Relaxed structures from a DFT study of these cases:
- (cyclopentadienyl)tris(dimethylamido)hafnium adsorbed on a full inhibitor layer of methanethiol (bound by MeSH → CH3S* + ½ H2; 8.1 per nm²) on bare W(110)
- the reaction HfCp(NMe2)3 → C11H22HfN3* + H* (by C-H scission; HfCp(NMe2)3 = (cyclopentadienyl)tris(dimethylamido)hafnium) at a full inhibitor layer of methanethiol (bound by MeSH → CH3S* + ½ H2; 8.1 per nm²) on bare W(110)
- the reaction HfCp(NMe2)3 → Hf(C5H5)(NMe2)2* + NMe2* (HfCp(NMe2)3 = (cyclopentadienyl)tris(dimethylamido)hafnium) at a full inhibitor layer of methanethiol (bound by MeSH → CH3S* + ½ H2; 8.1 per nm²) on bare W(110)
- the reaction [CH3S]* + HfCp(NMe2)3 → NMe2* + [CH3S]Hf(C5H5)(NMe2)2 (HfCp(NMe2)3 = (cyclopentadienyl)tris(dimethylamido)hafnium) at a full inhibitor layer of methanethiol (bound by MeSH → CH3S* + ½ H2; 8.1 per nm²) on bare W(110)
- (cyclopentadienyl)tris(dimethylamido)hafnium adsorbed on a full inhibitor layer of methanethiol (bound by MeSH → CH3S* + ½ H2; 8.1 per nm²), less one molecule per cell, on bare W(110)
- the reaction HfCp(NMe2)3 → C11H22HfN3* + H* (by C-H scission; HfCp(NMe2)3 = (cyclopentadienyl)tris(dimethylamido)hafnium) at a full inhibitor layer of methanethiol (bound by MeSH → CH3S* + ½ H2; 8.1 per nm²), less one molecule per cell, on bare W(110)
- the reaction HfCp(NMe2)3 → Hf(C5H5)(NMe2)2* + NMe2* (HfCp(NMe2)3 = (cyclopentadienyl)tris(dimethylamido)hafnium) at a full inhibitor layer of methanethiol (bound by MeSH → CH3S* + ½ H2; 8.1 per nm²), less one molecule per cell, on bare W(110)
- the reaction [CH3S]* + HfCp(NMe2)3 → NMe2* + [CH3S]Hf(C5H5)(NMe2)2 (HfCp(NMe2)3 = (cyclopentadienyl)tris(dimethylamido)hafnium) at a full inhibitor layer of methanethiol (bound by MeSH → CH3S* + ½ H2; 8.1 per nm²), less one molecule per cell, on bare W(110)

They can include metastable forms and reference structures, such as a clean host or a free molecule. Learned potentials proposed many of the starting structures, and made any amorphous part.

A slab (C23H59HfN3S12W84), relaxed in r2SCAN+rVV10 with the first 42 atoms held:
182
Lattice="12.9382 0 0 -5.9863 11.47 0 0 0 30" pbc="T T F"
W 3.862 0.273 6
W 11.586 0.819 6
W 6.373 1.365 6
W 1.159 1.912 6
W 8.883 2.458 6
W 3.669 3.004 6
W -1.545 3.55 6
W 6.179 4.096 6
W 0.965 4.643 6
W 8.69 5.189 6
W 3.476 5.735 6
W -1.738 6.281 6
W 5.986 6.827 6
W 0.772 7.374 6
W 8.497 7.92 6
W 3.283 8.466 6
W -1.931 9.012 6
W 5.793 9.558 6
W 0.579 10.104 6
W -4.635 10.651 6
W 3.09 11.197 6
W 0 0 8.235
W 7.724 0.546 8.235
W 2.51 1.092 8.235
W 10.235 1.639 8.235
W 5.021 2.185 8.235
W -0.193 2.731 8.235
W 7.531 3.277 8.235
W 2.317 3.823 8.235
W 10.042 4.37 8.235
W 4.828 4.916 8.235
W -0.386 5.462 8.235
W 7.338 6.008 8.235
W 2.124 6.554 8.235
W -3.09 7.101 8.235
W 4.635 7.647 8.235
W -0.579 8.193 8.235
W 7.145 8.739 8.235
W 1.931 9.285 8.235
W -3.283 9.832 8.235
W 4.441 10.378 8.235
W -0.772 10.924 8.235
W 11.606 0.816 10.446
W 8.895 2.463 10.408
W 3.441 5.754 10.408
W 8.47 7.906 10.442
W 5.792 9.575 10.441
W -4.601 10.636 10.432
W 3.885 0.294 10.517
W 6.382 1.387 10.504
W 1.168 1.911 10.482
W 3.668 3.014 10.506
W -1.52 3.55 10.472
W 6.175 4.086 10.499
W 0.94 4.646 10.462
W 8.679 5.181 10.489
W -1.746 6.292 10.459
W 5.976 6.821 10.498
W 0.749 7.402 10.474
W 3.284 8.495 10.484
W -1.934 8.993 10.451
W 0.572 10.093 10.495
W 3.096 11.184 10.479
W 10.217 1.638 12.545
W 7.738 0.579 12.636
W 2.316 3.769 12.606
W 2.14 6.528 12.584
W -3.089 7.079 12.614
W 4.654 7.759 12.611
W -3.291 9.778 12.634
W -0.789 10.859 12.614
W -5.94 11.425 12.569
W 7.789 3.258 12.723
W 10.111 4.388 12.667
W 4.656 5.082 12.667
W -0.325 5.402 12.683
W 7.298 6.013 12.723
W 7.155 8.741 12.658
W 2.534 1.004 12.766
W -0.207 2.708 12.753
W -0.591 8.139 12.77
W 1.955 9.302 12.809
W 4.474 10.443 12.767
W 5.132 2.277 12.892
S 6.178 4.15 14.221
S 11.656 0.884 14.303
S 6.113 0.698 14.429
S 3.652 6.379 14.426
S 3.221 2.566 14.462
S -1.812 6.879 14.621
S 0.367 4.188 14.698
S 7.587 7.585 14.715
S 0.428 9.096 14.741
S 9.272 3.396 14.782
S 3.518 9.566 14.802
S -3.109 10.89 14.759
H -5.427 10.405 15.351
H 8.925 0.366 15.526
H 0.93 6.85 15.563
H 8.273 5.461 15.673
H 5.368 8.014 15.711
C -4.514 10.619 15.907
C 6.111 3.844 16.019
C 8.969 4.714 16.044
C 0.932 7.852 15.989
C 2.928 10.842 15.98
C 11.654 0.892 16.149
H -1.584 3.617 16.078
C 6.338 7.688 16.074
C -2.239 7.879 16.14
H -1.875 8.901 16.053
C 5.82 0.583 16.246
H 1.595 2.308 16.164
C 2.681 2.339 16.205
H 6.857 3.083 16.227
H 5.113 3.48 16.243
C -0.645 4.136 16.246
H 9.92 5.203 16.233
C 3.509 6.024 16.24
H -3.326 7.856 16.196
H 1.934 8.13 16.306
H 1.912 10.566 16.25
H 2.565 5.495 16.371
H 1.352 0.03 16.535
H 4.987 1.229 16.493
H -0.375 1.387 16.479
H 10.771 1.439 16.468
H -4.252 9.766 16.534
H -0.398 11.011 16.464
H 5.645 11.329 16.486
H 3.075 1.4 16.585
H 6.34 4.754 16.564
H -0.824 5.165 16.556
H 4.348 5.415 16.551
H 6.266 6.732 16.592
H 6.722 0.906 16.762
H 3.007 3.192 16.801
H 3.512 6.967 16.782
H 0.249 7.925 16.834
H 6.736 8.428 16.773
H 3.561 10.798 16.868
H -0.049 3.624 17.004
H 8.616 4.242 16.96
H -1.804 7.37 17.001
H 8.652 1.52 17.583
H 6.808 10.495 18.247
H 10.806 2.933 18.296
C 8.8 1.996 18.542
H 1.97 9.281 18.523
H 1.456 10.967 18.59
H 0.409 1.37 18.653
C 9.944 2.739 18.918
H 5.522 9.722 19.186
C 1.759 10.12 19.203
C 6.345 10.435 19.243
C 7.907 1.984 19.642
N 11.862 0.263 19.688
C -0.002 1.232 19.667
H 6.946 1.492 19.677
H 0.9 9.819 19.825
H 7.108 10.027 19.924
H -0.34 2.208 20.026
N 2.911 10.441 20.014
H 3.586 8.434 20.119
H 0.836 0.919 20.309
C 9.765 3.173 20.251
Hf 9.982 0.665 20.373
C 8.503 2.709 20.697
H 10.465 3.754 20.833
C 3.31 9.268 20.782
H 2.491 8.915 21.427
H 4.167 9.488 21.422
H 8.082 2.869 21.678
N 10.306 0.541 22.388
H 12.399 0.514 22.4
H 8.236 0.482 22.759
C 11.563 0.548 23.1
C 9.184 0.547 23.302
H 11.679 1.446 23.728
H 5.663 11.148 23.77
H 9.154 1.456 23.925
H 3.238 11.157 23.988

A slab (C23H59HfN3S12W84), relaxed in r2SCAN+rVV10 with the first 42 atoms held:
182
Lattice="12.9382 0 0 -5.9863 11.47 0 0 0 30" pbc="T T F"
W 3.862 0.273 6
W 11.586 0.819 6
W 6.373 1.365 6
W 1.159 1.912 6
W 8.883 2.458 6
W 3.669 3.004 6
W -1.545 3.55 6
W 6.179 4.096 6
W 0.965 4.643 6
W 8.69 5.189 6
W 3.476 5.735 6
W -1.738 6.281 6
W 5.986 6.827 6
W 0.772 7.374 6
W 8.497 7.92 6
W 3.283 8.466 6
W -1.931 9.012 6
W 5.793 9.558 6
W 0.579 10.104 6
W -4.635 10.651 6
W 3.09 11.197 6
W 0 0 8.235
W 7.724 0.546 8.235
W 2.51 1.092 8.235
W 10.235 1.639 8.235
W 5.021 2.185 8.235
W -0.193 2.731 8.235
W 7.531 3.277 8.235
W 2.317 3.823 8.235
W 10.042 4.37 8.235
W 4.828 4.916 8.235
W -0.386 5.462 8.235
W 7.338 6.008 8.235
W 2.124 6.554 8.235
W -3.09 7.101 8.235
W 4.635 7.647 8.235
W -0.579 8.193 8.235
W 7.145 8.739 8.235
W 1.931 9.285 8.235
W -3.283 9.832 8.235
W 4.441 10.378 8.235
W -0.772 10.924 8.235
W 11.605 0.816 10.446
W 8.895 2.463 10.408
W 3.441 5.754 10.408
W 8.471 7.905 10.443
W 5.792 9.576 10.441
W -4.602 10.636 10.432
W 3.884 0.294 10.517
W 6.382 1.387 10.504
W 1.167 1.91 10.482
W 3.667 3.014 10.505
W -1.52 3.55 10.473
W 6.175 4.086 10.498
W 0.94 4.646 10.462
W 8.68 5.181 10.489
W -1.746 6.292 10.461
W 5.976 6.821 10.498
W 0.749 7.401 10.474
W 3.283 8.495 10.484
W -1.933 8.993 10.451
W 0.572 10.093 10.495
W 3.096 11.184 10.479
W 10.216 1.637 12.546
W 7.736 0.58 12.634
W 2.316 3.77 12.605
W 2.139 6.529 12.583
W -3.087 7.08 12.617
W 4.654 7.759 12.611
W -3.29 9.779 12.634
W -0.791 10.86 12.613
W -5.941 11.424 12.569
W 7.79 3.258 12.724
W 10.112 4.389 12.667
W 4.656 5.083 12.664
W -0.325 5.402 12.684
W 7.297 6.011 12.722
W 7.154 8.74 12.657
W 2.533 1.005 12.766
W -0.209 2.708 12.755
W -0.59 8.139 12.774
W 1.956 9.302 12.81
W 4.472 10.441 12.767
W 5.128 2.279 12.89
S 6.177 4.151 14.22
S 11.659 0.89 14.303
S 6.107 0.701 14.424
S 3.653 6.382 14.423
S 3.219 2.567 14.462
S -1.814 6.886 14.631
S 0.356 4.186 14.701
S 7.599 7.577 14.709
S 0.429 9.1 14.743
S 9.274 3.393 14.779
S 3.52 9.57 14.808
S -3.12 10.891 14.762
H 7.501 10.404 15.347
H 8.899 0.374 15.482
H 1.006 6.871 15.559
H 8.257 5.438 15.696
H 5.364 7.907 15.704
C -4.527 10.62 15.907
C 6.104 3.851 16.02
C 0.931 7.863 15.999
C 2.911 10.861 15.958
C 11.648 0.89 16.148
H -1.585 3.612 16.111
C 8.972 4.703 16.052
C 6.361 7.683 16.073
C -2.249 7.896 16.141
H -1.868 8.912 16.057
C 5.799 0.589 16.235
H 1.595 2.325 16.166
C 2.682 2.339 16.206
H 6.839 3.078 16.231
H 5.1 3.504 16.241
H 9.917 5.208 16.223
C 3.522 6.047 16.24
H -3.336 7.892 16.182
H 1.893 10.579 16.218
C -0.648 4.14 16.256
H 2.605 5.474 16.377
H 1.895 8.189 16.384
H -0.457 11.026 16.447
H 1.334 0.032 16.533
H 4.988 1.263 16.481
H -0.376 1.366 16.492
H 10.771 1.45 16.462
H -4.266 9.769 16.537
H 5.616 11.324 16.475
H 3.064 1.394 16.58
H 6.347 4.756 16.566
H -0.83 5.172 16.554
H 4.391 5.488 16.565
H 6.373 6.767 16.665
H 6.705 8.503 16.707
H 6.707 0.877 16.759
H 3.021 3.185 16.804
H 3.475 6.998 16.766
H 0.196 7.882 16.803
H 3.534 10.849 16.852
H -0.039 3.644 17.015
H 8.644 4.22 16.972
H -1.837 7.382 17.011
H 8.699 1.545 17.429
H 4.68 9.159 17.9
H 1.305 10.669 18.331
C 8.743 1.957 18.427
H 6.393 10.878 18.509
H 10.914 2.41 18.653
H 3.255 8.987 18.942
C 4.314 9.249 18.936
H 6.622 1.895 19.113
C 9.918 2.421 19.072
H 0.672 9.201 19.071
C 0.781 10.287 19.212
H -0.234 10.719 19.21
C 7.652 2.156 19.307
H 4.853 8.491 19.528
N 4.517 10.579 19.469
C 5.925 10.916 19.505
H 12.067 0.453 19.906
H 6.486 10.219 20.149
Hf 9.117 0.349 20.33
C 9.553 2.893 20.349
N 1.509 10.597 20.423
C 8.155 2.728 20.499
H 10.228 3.296 21.09
H 7.571 2.982 21.37
H 0.757 8.966 21.532
C 0.846 10.061 21.591
H -0.175 10.46 21.698
H 4.392 9.881 22.015
N 9.7 0.392 22.285
H 1.404 10.311 22.493
C 4.334 10.646 22.792
H 9.156 2.296 22.996
H 5.354 10.838 23.158
C 9.638 1.382 23.337
H 3.761 10.23 23.634
H 10.642 1.641 23.707
H 9.069 1.006 24.2

A slab (C23H59HfN3S12W84), relaxed in r2SCAN+rVV10 with the first 42 atoms held:
182
Lattice="12.9382 0 0 -5.9863 11.47 0 0 0 30" pbc="T T F"
W 3.862 0.273 6
W 11.586 0.819 6
W 6.373 1.365 6
W 1.159 1.912 6
W 8.883 2.458 6
W 3.669 3.004 6
W -1.545 3.55 6
W 6.179 4.096 6
W 0.965 4.643 6
W 8.69 5.189 6
W 3.476 5.735 6
W -1.738 6.281 6
W 5.986 6.827 6
W 0.772 7.374 6
W 8.497 7.92 6
W 3.283 8.466 6
W -1.931 9.012 6
W 5.793 9.558 6
W 0.579 10.104 6
W -4.635 10.651 6
W 3.09 11.197 6
W 0 0 8.235
W 7.724 0.546 8.235
W 2.51 1.092 8.235
W 10.235 1.639 8.235
W 5.021 2.185 8.235
W -0.193 2.731 8.235
W 7.531 3.277 8.235
W 2.317 3.823 8.235
W 10.042 4.37 8.235
W 4.828 4.916 8.235
W -0.386 5.462 8.235
W 7.338 6.008 8.235
W 2.124 6.554 8.235
W -3.09 7.101 8.235
W 4.635 7.647 8.235
W -0.579 8.193 8.235
W 7.145 8.739 8.235
W 1.931 9.285 8.235
W -3.283 9.832 8.235
W 4.441 10.378 8.235
W -0.772 10.924 8.235
W 8.923 2.451 10.421
W 0.983 4.642 10.409
W 3.44 5.742 10.423
W 8.454 7.922 10.43
W 5.791 9.574 10.426
W -4.643 10.636 10.421
W 3.899 0.287 10.507
W 11.604 0.817 10.454
W 6.392 1.363 10.492
W 1.177 1.927 10.484
W 3.703 3.006 10.483
W -1.525 3.548 10.523
W 6.167 4.075 10.494
W 8.7 5.198 10.514
W -1.745 6.298 10.475
W 5.972 6.816 10.478
W 0.746 7.4 10.497
W 3.278 8.491 10.45
W -1.938 9.011 10.5
W 0.565 10.092 10.515
W 3.099 11.194 10.47
W 7.724 0.54 12.606
W 2.486 1.039 12.582
W 7.799 3.235 12.636
W 2.18 6.623 12.602
W 4.645 7.746 12.606
W -3.307 9.857 12.624
W 4.406 10.394 12.638
W -5.956 11.417 12.644
W -0.206 2.617 12.698
W 2.246 3.796 12.727
W 10.173 4.511 12.68
W 4.604 5.069 12.666
W -0.105 5.347 12.679
W 7.239 5.94 12.676
W -3.306 7.244 12.699
W -0.624 8.107 12.744
W 7.087 8.764 12.681
W 10.227 1.635 12.77
W 1.926 9.294 12.809
W -0.844 10.912 12.779
W 5.17 2.259 12.87
H 7.133 10.078 13.941
S -1.734 6.255 14.137
S 6.192 4.154 14.154
S 3.285 2.345 14.367
S 6.265 0.793 14.477
S 11.862 1.062 14.479
S 9.33 3.134 14.469
S 3.737 6.44 14.456
S 7.967 7.397 14.459
S 0.705 4.122 14.556
S 0.417 9.041 14.733
S 3.571 9.671 14.77
S -2.544 10.625 14.758
H 8.748 0.404 15.435
H 1.336 6.963 15.571
H -2.272 8.373 15.661
C -1.904 5.921 15.922
C 5.912 4.03 15.96
C 1.028 7.9 16.026
C 3.143 11.003 15.962
C 2.953 2.068 16.134
H -1.113 2.85 16.108
H 4.842 4.156 16.097
H -1.528 4.915 16.087
C -2.351 9.366 16.088
H 7.189 9.922 16.133
C -0.903 1.787 16.173
H -2.961 5.976 16.156
C 6.049 0.512 16.294
H 3.175 1.017 16.311
H 1.892 2.237 16.279
H 6.234 3.046 16.285
C 9.036 3.177 16.296
C 4.085 6.69 16.257
C 7.796 7.147 16.283
C 1.076 4.542 16.355
H 2.156 4.605 16.446
H 5.136 6.487 16.423
H 0.159 10.909 16.449
H 0.113 1.601 16.51
H 8.446 4.061 16.522
H 6.452 4.812 16.485
H 7.975 6.103 16.535
H -1.346 6.649 16.502
H 6.785 7.441 16.548
H 3.862 7.734 16.46
H 1.883 8.378 16.503
H 4.058 11.26 16.494
H 5.067 0.863 16.587
H 8.5 2.273 16.579
H 0.619 5.49 16.609
H -3.26 9.455 16.689
H -1.482 9.593 16.707
H 2.408 10.617 16.671
H 6.832 1.043 16.833
H 11.341 1.278 16.839
H 3.539 2.73 16.77
H 9.987 3.223 16.82
H 0.242 7.757 16.77
H 8.508 7.794 16.793
H 3.464 6.031 16.862
H 0.684 3.752 16.992
H 5.165 9.373 16.973
C 7.411 10.479 17.038
H -4.711 11.189 17.037
C 5.525 9.443 18.005
N 6.589 10.439 18.1
H 5.882 8.451 18.312
H 3.518 1.026 18.626
H 4.68 9.709 18.645
H 10.115 0.597 18.671
H 2.205 2.975 18.832
H 9.887 2.289 19.134
H -3.054 10.934 19.185
C 2.962 0.528 19.432
C 10.134 1.287 19.518
N 1.626 1.077 19.556
C 1.673 2.521 19.681
H 0.665 2.938 19.704
Hf 6.945 11.384 19.944
H 7.539 8.266 20.099
H 9.325 0.999 20.209
N 11.428 1.275 20.165
H 3.552 0.651 20.355
H 2.201 2.839 20.595
C 7.347 9.05 20.817
H -1.645 3.227 20.971
H 5.127 8.997 21.049
C 11.446 2.185 21.292
C 6.077 9.433 21.32
H -3.554 9.829 21.263
C -4.619 9.874 21.428
H -0.53 2.147 21.813
H 10.659 1.952 22.026
C 6.269 10.493 22.236
C -5.286 10.77 22.303
H 5.49 11.011 22.775
H 1.172 0.057 22.914

A slab (C23H59HfN3S12W84), relaxed in r2SCAN+rVV10 with the first 42 atoms held:
182
Lattice="12.9382 0 0 -5.9863 11.47 0 0 0 30" pbc="T T F"
W 3.862 0.273 6
W 11.586 0.819 6
W 6.373 1.365 6
W 1.159 1.912 6
W 8.883 2.458 6
W 3.669 3.004 6
W -1.545 3.55 6
W 6.179 4.096 6
W 0.965 4.643 6
W 8.69 5.189 6
W 3.476 5.735 6
W -1.738 6.281 6
W 5.986 6.827 6
W 0.772 7.374 6
W 8.497 7.92 6
W 3.283 8.466 6
W -1.931 9.012 6
W 5.793 9.558 6
W 0.579 10.104 6
W -4.635 10.651 6
W 3.09 11.197 6
W 0 0 8.235
W 7.724 0.546 8.235
W 2.51 1.092 8.235
W 10.235 1.639 8.235
W 5.021 2.185 8.235
W -0.193 2.731 8.235
W 7.531 3.277 8.235
W 2.317 3.823 8.235
W 10.042 4.37 8.235
W 4.828 4.916 8.235
W -0.386 5.462 8.235
W 7.338 6.008 8.235
W 2.124 6.554 8.235
W -3.09 7.101 8.235
W 4.635 7.647 8.235
W -0.579 8.193 8.235
W 7.145 8.739 8.235
W 1.931 9.285 8.235
W -3.283 9.832 8.235
W 4.441 10.378 8.235
W -0.772 10.924 8.235
W 11.612 0.819 10.432
W 8.931 2.446 10.41
W 0.977 4.643 10.417
W 3.445 5.744 10.435
W 8.455 7.93 10.427
W 5.785 9.581 10.422
W -4.633 10.639 10.423
W 3.897 0.291 10.514
W 6.393 1.365 10.495
W 1.166 1.914 10.488
W 3.696 3.009 10.496
W -1.516 3.566 10.503
W 6.175 4.076 10.493
W 8.698 5.194 10.512
W -1.744 6.301 10.478
W 5.968 6.82 10.48
W 0.745 7.399 10.503
W 3.275 8.488 10.463
W -1.941 9.011 10.505
W 0.56 10.089 10.508
W 3.087 11.178 10.454
W 7.711 0.523 12.611
W 2.481 1.046 12.58
W 10.211 1.636 12.57
W 2.175 6.6 12.609
W 4.652 7.753 12.613
W 7.117 8.755 12.629
W 7.823 3.224 12.654
W 2.28 3.793 12.702
W 10.18 4.491 12.697
W 4.619 5.075 12.69
W -0.134 5.337 12.693
W 7.24 5.931 12.67
W -3.309 7.236 12.693
W -0.624 8.11 12.747
W -3.312 9.868 12.658
W 4.42 10.435 12.658
W 6.909 11.453 12.67
W -0.183 2.611 12.763
W 1.921 9.289 12.8
W -0.848 10.913 12.787
W 5.186 2.273 12.879
H -5.145 10.109 13.726
S 6.268 4.159 14.154
S -1.771 6.255 14.164
S 3.342 2.403 14.363
S 9.445 2.959 14.423
S 6.269 0.787 14.497
S 0.666 4.057 14.546
S 3.741 6.433 14.466
S 7.9 7.424 14.453
S 3.577 9.62 14.744
S 12.244 0.946 14.757
S 0.448 8.941 14.76
S -2.499 10.687 14.767
H 8.888 0.353 15.48
H 1.038 6.704 15.59
H 1.558 0.936 15.714
H -2.473 8.445 15.702
C 6.575 4.149 15.948
C 0.583 0.584 16.038
C -2.024 6.069 15.96
C 1.011 7.712 16.004
C 3.232 10.92 15.983
H 7.417 4.814 16.123
C -2.334 9.439 16.107
H -5.362 10.966 16.116
C 3.519 2.776 16.154
H 6.833 3.131 16.224
H -1.837 5.032 16.204
H -3.062 6.329 16.155
C 7.504 7.7 16.231
C 6.044 0.452 16.295
C 9.529 2.84 16.257
H 3.22 3.812 16.305
C 4.126 6.628 16.259
H 2.006 8.017 16.316
H 6.475 8.052 16.266
H 4.558 2.63 16.426
C 0.35 3.876 16.365
H 5.15 6.31 16.421
H 4.988 0.555 16.534
H 10.51 2.431 16.49
H -0.65 3.473 16.507
H 5.693 4.479 16.485
H -1.353 6.726 16.504
H 4.036 7.688 16.497
H 0.382 10.897 16.455
H 4.155 11.093 16.537
H 8.77 2.139 16.598
H 8.165 8.485 16.592
H -1.367 9.526 16.598
H 2.894 2.095 16.73
H 9.381 3.814 16.716
H 2.473 10.544 16.669
H 1.071 3.17 16.761
H 0.465 4.848 16.841
H 3.429 6.033 16.849
H 7.634 6.797 16.828
H -3.123 9.682 16.819
H 6.659 1.141 16.874
H 0.339 7.777 16.864
H 0.281 0.994 17.004
H 6.223 9.901 17.717
H -3.719 11.468 18.115
H 2.955 9.025 18.262
H 10.849 1.242 18.41
C 5.769 9.476 18.618
H 5.858 8.384 18.689
H -4.539 10.022 18.752
H 1.64 2.16 18.888
H 11.051 2.897 19.025
C -4.194 11.026 19.011
H 9.47 2.09 19.121
N 4.588 10.06 19.083
C 10.558 1.924 19.215
C 3.43 9.228 19.236
N 0.695 0.364 19.478
H 3.678 8.243 19.668
C 1.176 1.693 19.778
H -3.391 10.927 19.764
H 2.689 9.709 19.881
H 0.361 2.336 20.115
Hf 5.917 11.042 20.38
N 10.913 1.381 20.503
H 1.958 1.696 20.56
H 7.15 8.293 21.306
H 9.401 2.439 21.532
H 10.965 3.258 21.472
C 10.489 2.266 21.557
C 6.709 9.143 21.805
H 4.544 8.607 21.888
C 5.333 9.311 22.107
H -4.481 10.479 22.158
C 7.398 10.292 22.259
H 10.741 1.863 22.537
C 5.175 10.565 22.738
C 6.451 11.174 22.827
H 4.241 10.99 23.074
H -0.286 0.676 23.246

A slab (C12H36S12W84), relaxed in r2SCAN+rVV10 with the first 42 atoms held:
144
Lattice="12.9382 0 0 -5.9863 11.47 0 0 0 25" pbc="T T F"
W 3.862 0.273 6
W 11.586 0.819 6
W 6.373 1.365 6
W 1.159 1.912 6
W 8.883 2.458 6
W 3.669 3.004 6
W -1.545 3.55 6
W 6.179 4.096 6
W 0.965 4.643 6
W 8.69 5.189 6
W 3.476 5.735 6
W -1.738 6.281 6
W 5.986 6.827 6
W 0.772 7.374 6
W 8.497 7.92 6
W 3.283 8.466 6
W -1.931 9.012 6
W 5.793 9.558 6
W 0.579 10.104 6
W -4.635 10.651 6
W 3.09 11.197 6
W 0 0 8.235
W 7.724 0.546 8.235
W 2.51 1.092 8.235
W 10.235 1.639 8.235
W 5.021 2.185 8.235
W -0.193 2.731 8.235
W 7.531 3.277 8.235
W 2.317 3.823 8.235
W 10.042 4.37 8.235
W 4.828 4.916 8.235
W -0.386 5.462 8.235
W 7.338 6.008 8.235
W 2.124 6.554 8.235
W -3.09 7.101 8.235
W 4.635 7.647 8.235
W -0.579 8.193 8.235
W 7.145 8.739 8.235
W 1.931 9.285 8.235
W -3.283 9.832 8.235
W 4.441 10.378 8.235
W -0.772 10.924 8.235
W 11.611 0.815 10.435
W 8.929 2.445 10.413
W 0.977 4.641 10.415
W 3.447 5.743 10.433
W 8.46 7.932 10.415
W 5.779 9.584 10.413
W -4.632 10.639 10.42
W 3.893 0.286 10.523
W 6.392 1.366 10.493
W 1.167 1.911 10.488
W 3.696 3.009 10.497
W -1.517 3.562 10.506
W 6.178 4.08 10.498
W 8.697 5.191 10.515
W -1.745 6.296 10.477
W 5.97 6.818 10.48
W 0.744 7.397 10.504
W 3.273 8.488 10.463
W -1.941 9.009 10.504
W 0.56 10.087 10.51
W 3.085 11.178 10.457
W 7.702 0.521 12.61
W 2.463 1.023 12.584
W 10.206 1.639 12.581
W 2.177 6.597 12.604
W 4.652 7.753 12.605
W 7.116 8.777 12.578
W 7.82 3.232 12.659
W 2.285 3.787 12.693
W 10.184 4.488 12.707
W 4.623 5.078 12.689
W -0.135 5.325 12.692
W 7.254 5.957 12.688
W -3.293 7.226 12.665
W -0.618 8.107 12.75
W -3.344 9.847 12.674
W 4.423 10.442 12.664
W 6.912 11.434 12.661
W -0.188 2.602 12.759
W 1.927 9.288 12.807
W -0.851 10.902 12.782
W 5.184 2.274 12.871
S 6.279 4.185 14.159
S -1.768 6.262 14.164
S 3.336 2.394 14.352
S 9.443 2.95 14.441
S 6.252 0.786 14.492
S 0.664 4.045 14.542
S 3.742 6.439 14.459
S 7.916 7.56 14.45
S 12.267 0.88 14.77
S 0.446 8.94 14.765
S 3.579 9.622 14.752
S -2.518 10.684 14.765
H 8.68 0.281 15.509
H 1.057 6.7 15.568
H 1.592 0.815 15.749
H -2.619 8.46 15.753
C 6.588 4.147 15.954
C -2.07 6.077 15.956
C 1 7.698 16.003
C 3.204 10.921 15.99
C 0.595 0.552 16.09
C 3.513 2.782 16.141
H 7.444 4.792 16.134
H -3.121 6.309 16.113
C -2.371 9.447 16.123
H 6.827 3.12 16.216
H -1.863 5.046 16.208
C 7.447 7.764 16.236
H 6.423 8.134 16.231
C 6.024 0.449 16.293
C 9.539 2.797 16.283
H 3.222 3.821 16.279
C 4.107 6.609 16.263
H 1.981 8.013 16.348
H -5.423 10.946 16.265
H 4.549 2.628 16.42
C 0.322 3.9 16.367
H 5.137 6.31 16.429
H 4.157 11.258 16.399
H 4.962 0.52 16.519
H 10.511 2.357 16.504
H -0.668 3.471 16.497
H 5.713 4.489 16.498
H -1.434 6.755 16.516
H 3.987 7.663 16.51
H -1.368 9.46 16.546
H 0.393 10.904 16.458
H 8.757 2.116 16.613
H 2.876 2.11 16.715
H 8.114 8.509 16.663
H 1.062 3.228 16.787
H 9.419 3.772 16.753
H 0.399 4.887 16.821
H 3.416 5.989 16.834
H 7.526 6.827 16.788
H 0.302 7.73 16.843
H 2.586 10.481 16.776
H 6.609 1.161 16.875
H -3.093 9.767 16.878
H 0.316 1.082 17.004
